Relaxed structures: Pm-3n Nb3Te(111) on Pmn21 Cu2CdSiS4(010)

2 cells of Nb3Te(111) on 2 of Cu2CdSiS4(010), with [10-1] along [100]; the film is strained by +2.0% and −3.3% in the plane and +0.8% along its normal. The learned potential PET-MAD placed the film on the substrate, for up to three pairs of terminations. DFT then relaxed up to 6 Å on each side of the interface, with the rest of the substrate held and the rest of the film rigid, and the same atoms of each slab alone.

The interface (16 Cd, 32 Cu, 48 Nb, 64 S, 16 Si and 16 Te atoms), relaxed in r2SCAN+rVV10:
192
Lattice="0 7.5793 0 -12.447 0 0 0 0 50.4" pbc="T T F"
S -11.631 1.709 6.91
S -5.407 1.709 6.91
S -11.627 5.879 6.908
S -5.404 5.879 6.908
Cu -9.551 1.845 7.65
Cu -3.327 1.845 7.65
Cu -9.55 5.731 7.655
Cu -3.327 5.731 7.655
S -8.306 7.578 7.659
S -2.083 7.578 7.659
Si -12.382 0.003 7.929
Si -6.158 0.003 7.929
Cd -12.331 3.796 8.163
Cd -6.108 3.796 8.163
S -8.683 3.788 8.319
S -2.46 3.788 8.319
S -11.865 0.005 10.037
S -5.641 0.005 10.037
Cd -9.312 0.001 10.068
Cd -3.089 0.001 10.068
Si -9.292 3.791 10.375
Si -3.068 3.791 10.375
S -11.422 3.792 10.544
S -5.199 3.792 10.544
Cu -12.436 1.859 11.225
Cu -6.212 1.859 11.225
Cu -12.437 5.728 11.223
Cu -6.214 5.728 11.223
S -8.486 2.068 11.355
S -2.263 2.068 11.355
S -8.487 5.515 11.354
S -2.263 5.515 11.354
S -11.607 1.698 13.376
S -5.383 1.698 13.376
S -11.607 5.881 13.376
S -5.383 5.881 13.376
Cu -9.338 1.911 13.485
Cu -3.114 1.911 13.485
Cu -9.338 5.668 13.485
Cu -3.114 5.668 13.485
S -8.313 0 14.216
S -2.09 0 14.216
Si -12.405 0 14.401
Si -6.181 0 14.401
Cd -12.428 3.79 14.59
Cd -6.205 3.79 14.59
S -8.74 3.79 14.66
S -2.517 3.79 14.66
S -11.852 0 16.47
Cd -9.317 0 16.541
S -5.629 0 16.47
Cd -3.093 0 16.541
Si -9.293 3.79 16.729
Si -3.07 3.79 16.729
S -11.425 3.79 16.914
S -5.202 3.79 16.914
Cu -6.226 1.879 17.645
Cu -0.003 1.879 17.645
Cu -6.226 5.7 17.645
Cu -0.003 5.7 17.645
S -8.495 2.091 17.755
S -2.271 2.091 17.755
S -8.495 5.488 17.755
S -2.271 5.488 17.755
S -11.607 1.698 19.791
S -5.383 1.698 19.791
S -11.607 5.881 19.791
S -5.383 5.881 19.791
Cu -9.338 1.911 19.9
Cu -3.114 1.911 19.9
Cu -9.338 5.668 19.9
Cu -3.114 5.668 19.9
S -8.313 0 20.631
S -2.09 0 20.631
Si -12.405 0 20.817
Si -6.181 0 20.817
Cd -12.428 3.79 21.005
Cd -6.205 3.79 21.005
S -8.74 3.79 21.075
S -2.517 3.79 21.075
S -11.852 0 22.885
S -5.629 0 22.885
Cd -9.317 0 22.956
Cd -3.093 0 22.956
Si -9.293 3.79 23.144
Si -3.07 3.79 23.144
S -11.425 3.79 23.329
S -5.202 3.79 23.329
Cu -6.226 1.879 24.06
Cu -0.003 1.879 24.06
Cu -6.226 5.7 24.06
Cu -0.003 5.7 24.06
S -8.495 2.091 24.169
S -2.271 2.091 24.169
S -8.495 5.488 24.169
S -2.271 5.488 24.169
S -5.368 5.849 26.14
S -5.343 1.638 26.175
S -11.659 5.889 26.239
S -11.635 1.757 26.272
Cu -9.356 1.962 26.341
Cu -3.07 2.063 26.342
Cu -9.385 5.703 26.288
Cu -3.107 5.671 26.333
S -8.321 0.033 26.961
S -2.112 0.039 26.957
Cd -6.325 3.752 27.157
Si -6.203 7.521 27.165
Si -0.012 0.033 27.253
Cd -0.175 3.83 27.439
S -8.783 3.86 27.453
S -2.685 3.88 27.683
Cd -3.063 0.883 29.162
S -5.446 7.274 29.179
Cd -9.268 6.862 29.254
S -11.889 7.402 29.328
S -5.671 3.446 29.589
Si -8.98 4.363 29.617
S -11.175 3.724 29.693
Si -3.418 3.284 29.753
S -8.421 1.733 29.931
S -2.4 6.246 30.324
Cu -5.149 5.368 30.617
Cu -6.434 0.952 30.738
Cu -11.433 1.545 30.692
Cu -0.183 5.045 30.848
Nb -7.444 3.402 31.631
S -0.881 2.53 31.79
S -7.063 6.127 31.774
Nb -9.017 0.711 31.995
Nb -2.82 4.523 31.975
Nb -4.05 7.476 32.037
Nb -10.328 3.649 32.077
Nb -1.002 7.26 32.063
Te -4.75 2.58 32.812
Te -10.879 6.362 32.826
Nb -5.195 5.511 33.425
Nb -6.829 0.597 33.477
Nb -11.434 1.713 33.472
Nb -0.596 4.426 33.538
Nb -2.114 1.523 33.62
Nb -8.329 5.282 33.63
Te -8.841 2.531 34.297
Te -2.626 6.345 34.336
Nb -4.723 0.681 35.04
Nb -6.261 3.559 35.038
Nb -3.149 3.535 35.063
Nb -10.949 4.474 35.082
Nb -9.363 7.293 35.085
Nb -0.014 7.34 35.057
Te -0.555 2.568 35.83
Te -6.767 6.357 35.823
Nb -2.627 0.664 36.601
Nb -10.389 1.636 36.592
Nb -7.285 1.612 36.573
Nb -8.844 4.453 36.609
Nb -4.18 5.417 36.599
Nb -1.061 5.42 36.587
Te -4.701 2.573 37.361
Te -10.925 6.363 37.361
Nb -0.538 0.679 38.115
Nb -11.426 3.544 38.101
Nb -2.102 3.534 38.124
Nb -6.762 4.469 38.115
Nb -8.325 7.324 38.124
Nb -5.202 7.333 38.101
Te -8.833 2.572 38.888
Te -2.609 6.362 38.888
Nb -10.905 0.647 39.671
Nb -6.216 1.611 39.69
Nb -3.141 1.639 39.671
Nb -4.681 4.437 39.671
Nb -12.44 5.401 39.69
Nb -9.364 5.428 39.671
Te -0.515 2.566 40.261
Te -6.739 6.356 40.261
Nb -7.281 3.624 41.139
Nb -1.058 7.413 41.139
Nb -8.742 0.644 41.157
Nb -10.431 3.479 41.162
Nb -2.519 4.434 41.157
Nb -4.207 7.269 41.162
Te -4.672 2.577 42.06
Te -10.896 6.366 42.06
Nb -11.556 1.606 42.536
Nb -5.332 5.396 42.536
Nb -6.653 0.488 42.55
Nb -1.953 1.758 42.565
Nb -0.43 4.278 42.55
Nb -8.177 5.548 42.565
Te -8.786 2.562 43.469
Te -2.563 6.352 43.469

The strained slab of Pm-3n Nb3Te(111) alone (48 Nb and 16 Te atoms), relaxed in r2SCAN+rVV10:
64
Lattice="0 7.5793 0 -12.447 0 0 0 0 25.6" pbc="T T F"
Nb -9.767 0.952 7.105
Nb -8.13 3.234 7.121
Nb -3.543 4.742 7.105
Nb -1.907 7.024 7.121
Nb -10.878 3.627 7.156
Nb -4.655 7.417 7.156
Te -5.387 2.597 7.613
Te -11.61 6.387 7.613
Nb -7.563 0.667 8.496
Nb -2.74 1.526 8.511
Nb -12.117 1.696 8.502
Nb -1.339 4.457 8.496
Nb -8.963 5.315 8.511
Nb -5.893 5.486 8.502
Te -9.562 2.569 9.433
Te -3.338 6.359 9.433
Nb -5.408 0.705 9.998
Nb -6.922 3.532 10.014
Nb -3.846 3.514 9.992
Nb -11.632 4.495 9.998
Nb -10.069 7.303 9.992
Nb -0.698 7.322 10.014
Te -1.245 2.581 10.782
Te -7.468 6.371 10.782
Nb -3.312 0.678 11.585
Nb -11.092 1.599 11.601
Nb -7.968 1.619 11.572
Nb -9.535 4.468 11.585
Nb -4.869 5.389 11.601
Nb -1.745 5.409 11.572
Te -5.386 2.573 12.337
Te -11.609 6.363 12.337
Nb -1.223 0.68 13.091
Nb -12.11 3.544 13.077
Nb -2.786 3.534 13.099
Nb -7.446 4.469 13.091
Nb -9.01 7.324 13.099
Nb -5.887 7.334 13.077
Te -9.517 2.572 13.864
Te -3.294 6.362 13.864
Nb -11.589 0.648 14.647
Nb -3.825 1.639 14.647
Nb -5.366 4.437 14.647
Nb -10.049 5.429 14.647
Nb -6.901 1.612 14.666
Nb -0.677 5.401 14.666
Te -1.2 2.567 15.237
Te -7.423 6.356 15.237
Nb -9.427 0.644 16.133
Nb -11.115 3.479 16.137
Nb -7.966 3.624 16.114
Nb -3.203 4.434 16.133
Nb -4.891 7.269 16.137
Nb -1.742 7.414 16.114
Te -5.357 2.577 17.036
Te -11.58 6.366 17.036
Nb -7.337 0.488 17.526
Nb -12.24 1.606 17.512
Nb -2.638 1.758 17.541
Nb -1.114 4.278 17.526
Nb -6.017 5.396 17.512
Nb -8.861 5.548 17.541
Te -9.471 2.563 18.444
Te -3.247 6.352 18.444

The interface (16 Cd, 32 Cu, 48 Nb, 64 S, 16 Si and 16 Te atoms), relaxed in r2SCAN+rVV10:
192
Lattice="0 7.5793 0 -12.447 0 0 0 0 50.4" pbc="T T F"
S -11.631 1.709 6.887
S -5.407 1.709 6.887
S -11.627 5.879 6.885
S -5.404 5.879 6.885
Cu -9.551 1.845 7.627
Cu -3.327 1.845 7.627
Cu -9.55 5.731 7.632
Cu -3.327 5.731 7.632
S -8.306 7.578 7.635
S -2.083 7.578 7.635
Si -12.382 0.003 7.906
Si -6.158 0.003 7.906
Cd -12.331 3.796 8.14
Cd -6.108 3.796 8.14
S -8.683 3.788 8.296
S -2.46 3.788 8.296
S -11.865 0.005 10.014
Cd -9.312 0.001 10.045
S -5.641 0.005 10.014
Cd -3.089 0.001 10.045
Si -9.292 3.791 10.352
Si -3.068 3.791 10.352
S -11.422 3.792 10.521
S -5.199 3.792 10.521
Cu -12.436 1.859 11.202
Cu -6.212 1.859 11.202
Cu -12.437 5.728 11.2
Cu -6.214 5.728 11.2
S -8.486 2.068 11.332
S -2.263 2.068 11.332
S -8.487 5.515 11.331
S -2.263 5.515 11.331
S -11.607 1.698 13.353
S -5.383 1.698 13.353
S -11.607 5.881 13.353
S -5.383 5.881 13.353
Cu -9.338 1.911 13.462
Cu -3.114 1.911 13.462
Cu -9.338 5.668 13.462
Cu -3.114 5.668 13.462
S -8.313 0 14.193
S -2.09 0 14.193
Si -12.405 0 14.378
Si -6.181 0 14.378
Cd -12.428 3.79 14.567
S -8.74 3.79 14.637
Cd -6.205 3.79 14.567
S -2.517 3.79 14.637
S -11.852 0 16.447
S -5.629 0 16.447
Cd -9.317 0 16.518
Cd -3.093 0 16.518
Si -9.293 3.79 16.706
Si -3.07 3.79 16.706
S -11.425 3.79 16.891
S -5.202 3.79 16.891
Cu -6.226 1.879 17.622
Cu -0.003 1.879 17.622
Cu -6.226 5.7 17.622
Cu -0.003 5.7 17.622
S -8.495 2.091 17.732
S -2.271 2.091 17.732
S -8.495 5.488 17.732
S -2.271 5.488 17.732
S -11.607 1.698 19.768
S -5.383 1.698 19.768
S -11.607 5.881 19.768
S -5.383 5.881 19.768
Cu -9.338 1.911 19.877
Cu -3.114 1.911 19.877
Cu -9.338 5.668 19.877
Cu -3.114 5.668 19.877
S -8.313 0 20.608
S -2.09 0 20.608
Si -12.405 0 20.793
Si -6.181 0 20.793
Cd -12.428 3.79 20.982
Cd -6.205 3.79 20.982
S -8.74 3.79 21.052
S -2.517 3.79 21.052
S -11.852 0 22.862
Cd -9.317 0 22.933
S -5.629 0 22.862
Cd -3.093 0 22.933
Si -9.293 3.79 23.121
Si -3.07 3.79 23.121
S -11.425 3.79 23.306
S -5.202 3.79 23.306
Cu -6.226 1.879 24.037
Cu -0.003 1.879 24.037
Cu -6.226 5.7 24.037
Cu -0.003 5.7 24.037
S -8.495 2.091 24.146
S -2.271 2.091 24.146
S -8.495 5.488 24.146
S -2.271 5.488 24.146
S -5.373 1.663 26.147
S -5.382 5.855 26.14
S -11.616 1.737 26.189
S -11.63 5.822 26.207
Cu -9.331 1.892 26.293
Cu -3.115 1.951 26.297
Cu -3.121 5.633 26.285
Cu -9.344 5.691 26.289
S -2.118 7.573 26.965
Si -12.431 7.576 27.12
S -8.317 7.576 27.062
Cd -6.356 3.776 27.209
Si -6.178 7.549 27.18
S -2.362 3.803 27.414
S -8.889 3.801 27.568
Cd -12.275 3.765 27.711
S -11.898 0.012 29.193
S -5.515 7.423 29.216
Cd -3.034 0.291 29.303
Cd -9.371 0.001 29.395
S -5.149 3.474 29.38
Si -3.075 3.839 29.423
Si -9.222 3.831 29.709
Cu -12.341 2.022 30.202
S -11.328 4.022 30.244
Cu -6.058 5.401 30.26
S -2.482 5.638 30.47
S -8.366 2.069 30.56
S -2.127 2.243 30.597
S -8.286 5.557 30.589
Cu -0.255 5.904 30.74
Cu -6.766 0.357 31.02
Te -11.246 0.315 32.353
Te -5.045 4.112 32.495
Nb -1.069 2.414 33.036
Nb -11.799 4.723 33.015
Nb -2.135 5.103 32.981
Nb -7.277 6.162 33.044
Nb -8.366 1.387 33.068
Nb -5.542 1.077 33.236
Te -2.885 0.253 33.733
Te -9.15 4.075 33.788
Nb -0.274 6.786 34.539
Nb -9.601 6.967 34.546
Nb -11.294 2.167 34.563
Nb -6.53 3.02 34.618
Nb -3.366 3.159 34.591
Nb -5.07 5.995 34.598
Te -7.081 0.267 35.438
Te -0.828 4.066 35.396
Nb -1.343 1.204 36.046
Nb -2.897 5.977 36.05
Nb -4.423 1.247 36.098
Nb -9.155 2.176 36.072
Nb -10.663 5.038 36.07
Nb -7.576 5.026 36.081
Te -11.204 0.258 36.83
Te -4.964 4.069 36.842
Nb -7.037 2.162 37.638
Nb -11.708 3.096 37.596
Nb -2.359 3.092 37.636
Nb -0.818 5.935 37.634
Nb -5.479 6.893 37.619
Nb -8.608 6.884 37.654
Te -2.892 0.267 38.389
Te -9.116 4.056 38.389
Nb -9.613 1.244 39.123
Nb -0.298 1.228 39.146
Nb -4.952 2.157 39.139
Nb -6.522 5.017 39.146
Nb -3.39 5.034 39.123
Nb -11.175 5.947 39.139
Te -7.021 0.265 39.91
Te -0.798 4.054 39.91
Nb -2.867 2.132 40.704
Nb -10.635 3.105 40.73
Nb -7.555 3.111 40.703
Nb -9.09 5.922 40.704
Nb -4.411 6.895 40.73
Nb -1.331 6.901 40.703
Te -11.147 0.264 41.258
Te -4.923 4.053 41.258
Nb -8.613 1.142 42.188
Nb -5.486 1.334 42.168
Nb -0.691 2.136 42.174
Nb -2.39 4.931 42.188
Nb -11.71 5.123 42.168
Nb -6.914 5.925 42.174
Te -2.868 0.271 43.115
Te -9.092 4.061 43.115
Nb -11.025 1.939 43.549
Nb -4.802 5.729 43.549
Nb -3.58 3.071 43.554
Nb -6.346 3.322 43.566
Nb -9.803 6.86 43.554
Nb -0.123 7.111 43.566

The strained slab of Pm-3n Nb3Te(111) alone (48 Nb and 16 Te atoms), relaxed in r2SCAN+rVV10:
64
Lattice="0 7.5793 0 -12.447 0 0 0 0 25.6" pbc="T T F"
Te -11.243 0.291 7.153
Te -5.02 4.081 7.153
Nb -5.638 0.982 8.049
Nb -0.953 2.365 8.032
Nb -11.861 4.771 8.05
Nb -7.176 6.155 8.032
Nb -8.47 1.271 8.102
Nb -2.247 5.061 8.102
Te -2.902 0.285 8.544
Te -9.125 4.074 8.544
Nb -11.271 2.168 9.439
Nb -6.511 2.985 9.441
Nb -3.369 3.13 9.439
Nb -5.047 5.957 9.439
Nb -0.288 6.775 9.441
Nb -9.593 6.92 9.439
Te -7.068 0.249 10.339
Te -0.844 4.039 10.339
Nb -4.432 1.198 10.943
Nb -1.349 1.193 10.926
Nb -9.137 2.175 10.943
Nb -10.655 4.987 10.943
Nb -7.572 4.983 10.926
Nb -2.914 5.965 10.943
Te -11.196 0.249 11.699
Te -4.972 4.038 11.699
Nb -7.039 2.137 12.522
Nb -11.702 3.078 12.5
Nb -2.376 3.073 12.526
Nb -0.815 5.927 12.522
Nb -8.599 6.863 12.526
Nb -5.479 6.868 12.5
Te -2.892 0.247 13.27
Te -9.116 4.037 13.27
Nb -9.613 1.225 14.003
Nb -0.298 1.208 14.027
Nb -4.952 2.138 14.019
Nb -6.522 4.998 14.027
Nb -3.39 5.014 14.003
Nb -11.175 5.927 14.019
Te -7.022 0.245 14.791
Te -0.798 4.035 14.791
Nb -2.867 2.113 15.585
Nb -10.635 3.086 15.611
Nb -7.555 3.092 15.584
Nb -9.09 5.902 15.585
Nb -4.411 6.875 15.611
Nb -1.331 6.882 15.584
Te -11.147 0.244 16.138
Te -4.924 4.034 16.138
Nb -5.486 1.314 17.048
Nb -11.71 5.104 17.048
Nb -8.613 1.123 17.069
Nb -0.691 2.116 17.054
Nb -2.39 4.912 17.069
Nb -6.914 5.906 17.054
Te -2.868 0.252 17.996
Te -9.092 4.042 17.996
Nb -11.025 1.92 18.429
Nb -3.58 3.051 18.434
Nb -6.346 3.302 18.446
Nb -4.802 5.709 18.429
Nb -9.803 6.841 18.434
Nb -0.123 7.092 18.446
